Relaxed structures from a DFT study of OH adsorbed on Si-terminated C49-TiSi2(021) (axes a < c < b)

They can include metastable forms and reference structures, such as a clean host or a free molecule. Learned potentials proposed many of the starting structures, and made any amorphous part.

A slab (HOSi60Ti30), relaxed in rev-vdW-DF2 with the first 50 atoms held:
92
Lattice="11.7086 0 0 -1.6479 11.592 0 0 0 22.5" pbc="T T F"
Si 1.822 2.099 6
Si 10.859 4.418 6
Si 8.188 6.736 6
Si 5.517 9.055 6
Si 2.845 11.373 6
Si 8.806 2.053 6.371
Si 6.135 4.371 6.371
Si 3.464 6.689 6.371
Si 0.793 9.008 6.371
Si 9.83 11.326 6.371
Ti 7.108 0.096 7.026
Ti 4.437 2.414 7.026
Ti 1.766 4.732 7.026
Ti -0.906 7.051 7.026
Ti 8.132 9.369 7.026
Ti 11.299 2.226 7.299
Ti 8.627 4.544 7.299
Ti 5.956 6.863 7.299
Ti 3.285 9.181 7.299
Ti 0.614 11.499 7.299
Si 9.6 0.269 7.954
Si 6.929 2.587 7.954
Si 4.258 4.906 7.954
Si 1.586 7.224 7.954
Si -1.085 9.543 7.954
Si 4.876 0.222 8.325
Si 2.205 2.541 8.325
Si -0.466 4.859 8.325
Si 8.571 7.177 8.325
Si 5.9 9.496 8.325
Si 0.732 0.844 9.162
Si 9.77 3.162 9.162
Si 7.098 5.481 9.162
Si 4.427 7.799 9.162
Si 1.756 10.117 9.162
Si 7.717 0.797 9.533
Si 5.045 3.115 9.533
Si 2.374 5.434 9.533
Si -0.297 7.752 9.533
Si 8.74 10.07 9.533
Ti 3.347 1.158 10.188
Ti 0.676 3.477 10.188
Ti 9.713 5.795 10.188
Ti 7.042 8.114 10.188
Ti 4.371 10.432 10.188
Ti 10.209 0.97 10.46
Ti 7.538 3.289 10.46
Ti 4.866 5.607 10.46
Ti 2.195 7.926 10.46
Ti -0.476 10.244 10.46
Si 5.838 1.347 11.127
Si 3.168 3.653 11.137
Si 0.498 5.969 11.138
Si 9.553 8.286 11.121
Si 6.87 10.622 11.125
Si 1.141 1.321 11.514
Si 10.183 3.635 11.513
Si 7.511 5.945 11.504
Si 4.802 8.233 11.489
Si 2.158 10.592 11.508
Si 8.713 1.937 12.329
Si 6.039 4.252 12.323
Si 3.349 6.558 12.331
Si 0.687 8.896 12.323
Si 9.727 11.218 12.33
Si 7.655 8.764 12.741
Si 3.916 1.82 12.811
Si 1.246 4.136 12.816
Si 10.284 6.455 12.818
Si 4.931 11.124 12.789
Ti 11.24 2.161 13.343
Ti 8.576 4.483 13.324
Ti 5.919 6.788 13.331
Ti 3.21 9.131 13.336
Ti 0.556 11.441 13.328
Ti 6.453 2.045 13.613
Ti 3.787 4.359 13.615
Ti 1.107 6.681 13.616
Ti 10.151 8.997 13.605
Ti 7.471 11.3 13.66
Si 5.708 9.253 14.172
Si 4.777 0.127 14.372
Si 2.119 2.438 14.373
Si -0.561 4.759 14.371
Si 8.472 7.086 14.367
Si 8.879 2.158 14.641
Si 6.22 4.46 14.642
Si 0.865 9.102 14.641
Si 9.929 11.411 14.646
Si 3.535 6.773 14.65
O 6.566 10.227 15.352
H 7.212 9.739 15.903

A slab (HOSi60Ti30), relaxed in rev-vdW-DF2 with the first 50 atoms held:
92
Lattice="11.7086 0 0 -1.6479 11.592 0 0 0 22.5" pbc="T T F"
Si 1.822 2.099 6
Si 10.859 4.418 6
Si 8.188 6.736 6
Si 5.517 9.055 6
Si 2.845 11.373 6
Si 8.806 2.053 6.371
Si 6.135 4.371 6.371
Si 3.464 6.689 6.371
Si 0.793 9.008 6.371
Si 9.83 11.326 6.371
Ti 7.108 0.096 7.026
Ti 4.437 2.414 7.026
Ti 1.766 4.732 7.026
Ti -0.906 7.051 7.026
Ti 8.132 9.369 7.026
Ti 11.299 2.226 7.299
Ti 8.627 4.544 7.299
Ti 5.956 6.863 7.299
Ti 3.285 9.181 7.299
Ti 0.614 11.499 7.299
Si 9.6 0.269 7.954
Si 6.929 2.587 7.954
Si 4.258 4.906 7.954
Si 1.586 7.224 7.954
Si -1.085 9.543 7.954
Si 4.876 0.222 8.325
Si 2.205 2.541 8.325
Si -0.466 4.859 8.325
Si 8.571 7.177 8.325
Si 5.9 9.496 8.325
Si 0.732 0.844 9.162
Si 9.77 3.162 9.162
Si 7.098 5.481 9.162
Si 4.427 7.799 9.162
Si 1.756 10.117 9.162
Si 7.717 0.797 9.533
Si 5.045 3.115 9.533
Si 2.374 5.434 9.533
Si -0.297 7.752 9.533
Si 8.74 10.07 9.533
Ti 3.347 1.158 10.188
Ti 0.676 3.477 10.188
Ti 9.713 5.795 10.188
Ti 7.042 8.114 10.188
Ti 4.371 10.432 10.188
Ti 10.209 0.97 10.46
Ti 7.538 3.289 10.46
Ti 4.866 5.607 10.46
Ti 2.195 7.926 10.46
Ti -0.476 10.244 10.46
Si 5.845 1.335 11.139
Si 3.174 3.657 11.136
Si 0.499 5.974 11.139
Si 9.539 8.291 11.134
Si 6.867 10.611 11.134
Si 1.15 1.324 11.517
Si 10.172 3.643 11.504
Si 7.514 5.95 11.512
Si 4.834 8.277 11.512
Si 2.175 10.584 11.505
Si 8.718 1.925 12.329
Si 6.046 4.253 12.325
Si 3.36 6.584 12.325
Si 0.679 8.902 12.329
Si 9.766 11.253 12.388
Si 7.591 8.747 12.75
Si 3.938 1.832 12.813
Si 1.259 4.157 12.813
Si 10.282 6.471 12.811
Si 4.959 11.09 12.811
Ti 11.232 2.227 13.329
Ti 8.583 4.481 13.341
Ti 5.893 6.79 13.323
Ti 3.228 9.128 13.341
Ti 0.624 11.433 13.329
Ti 6.478 2.037 13.617
Ti 3.797 4.375 13.61
Ti 1.105 6.699 13.617
Ti 10.088 9.019 13.614
Ti 7.51 11.257 13.614
Si 8.456 7.06 14.342
Si 5.8 9.366 14.342
Si 4.809 0.128 14.36
Si 2.145 2.471 14.388
Si -0.55 4.779 14.36
Si 8.921 2.094 14.644
Si 6.227 4.453 14.64
Si 3.532 6.792 14.64
Si 0.817 9.126 14.644
Si 0.167 0.192 14.778
O 9.039 10.413 15.075
H 8.793 10.127 15.975

A slab (HOSi60Ti30), relaxed in rev-vdW-DF2 with the first 50 atoms held:
92
Lattice="11.7086 0 0 -1.6479 11.592 0 0 0 22.5" pbc="T T F"
Si 1.822 2.099 6
Si 10.859 4.418 6
Si 8.188 6.736 6
Si 5.517 9.055 6
Si 2.845 11.373 6
Si 8.806 2.053 6.371
Si 6.135 4.371 6.371
Si 3.464 6.689 6.371
Si 0.793 9.008 6.371
Si 9.83 11.326 6.371
Ti 7.108 0.096 7.026
Ti 4.437 2.414 7.026
Ti 1.766 4.732 7.026
Ti -0.906 7.051 7.026
Ti 8.132 9.369 7.026
Ti 11.299 2.226 7.299
Ti 8.627 4.544 7.299
Ti 5.956 6.863 7.299
Ti 3.285 9.181 7.299
Ti 0.614 11.499 7.299
Si 9.6 0.269 7.954
Si 6.929 2.587 7.954
Si 4.258 4.906 7.954
Si 1.586 7.224 7.954
Si -1.085 9.543 7.954
Si 4.876 0.222 8.325
Si 2.205 2.541 8.325
Si -0.466 4.859 8.325
Si 8.571 7.177 8.325
Si 5.9 9.496 8.325
Si 0.732 0.844 9.162
Si 9.77 3.162 9.162
Si 7.098 5.481 9.162
Si 4.427 7.799 9.162
Si 1.756 10.117 9.162
Si 7.717 0.797 9.533
Si 5.045 3.115 9.533
Si 2.374 5.434 9.533
Si -0.297 7.752 9.533
Si 8.74 10.07 9.533
Ti 3.347 1.158 10.188
Ti 0.676 3.477 10.188
Ti 9.713 5.795 10.188
Ti 7.042 8.114 10.188
Ti 4.371 10.432 10.188
Ti 10.209 0.97 10.46
Ti 7.538 3.289 10.46
Ti 4.866 5.607 10.46
Ti 2.195 7.926 10.46
Ti -0.476 10.244 10.46
Si 5.858 1.331 11.121
Si 3.176 3.666 11.125
Si 0.495 5.984 11.127
Si 9.534 8.29 11.137
Si 6.864 10.606 11.137
Si 1.107 1.278 11.489
Si 10.172 3.637 11.508
Si 7.507 5.958 11.514
Si 4.841 8.272 11.513
Si 2.169 10.582 11.504
Si 8.701 1.941 12.323
Si 6.032 4.263 12.33
Si 3.37 6.574 12.329
Si 0.696 8.889 12.323
Si 9.715 11.195 12.331
Si 3.961 1.809 12.742
Si 1.236 4.169 12.788
Si 10.282 6.456 12.812
Si 7.612 8.772 12.815
Si 4.941 11.092 12.817
Ti 11.223 2.176 13.336
Ti 8.57 4.486 13.327
Ti 5.897 6.798 13.343
Ti 3.234 9.12 13.324
Ti 0.576 11.425 13.331
Ti 6.457 2.041 13.605
Ti 1.11 6.681 13.613
Ti 10.153 8.995 13.615
Ti 7.473 11.317 13.616
Ti 3.776 4.344 13.661
Si 2.013 2.298 14.171
Si 4.779 0.13 14.367
Si -0.564 4.762 14.371
Si 8.484 7.075 14.373
Si 5.805 9.396 14.371
Si 8.879 2.147 14.641
Si 6.234 4.455 14.646
Si 3.536 6.795 14.641
Si 0.878 9.097 14.642
Si 9.901 11.41 14.65
O 2.871 3.269 15.354
H 3.516 2.777 15.901
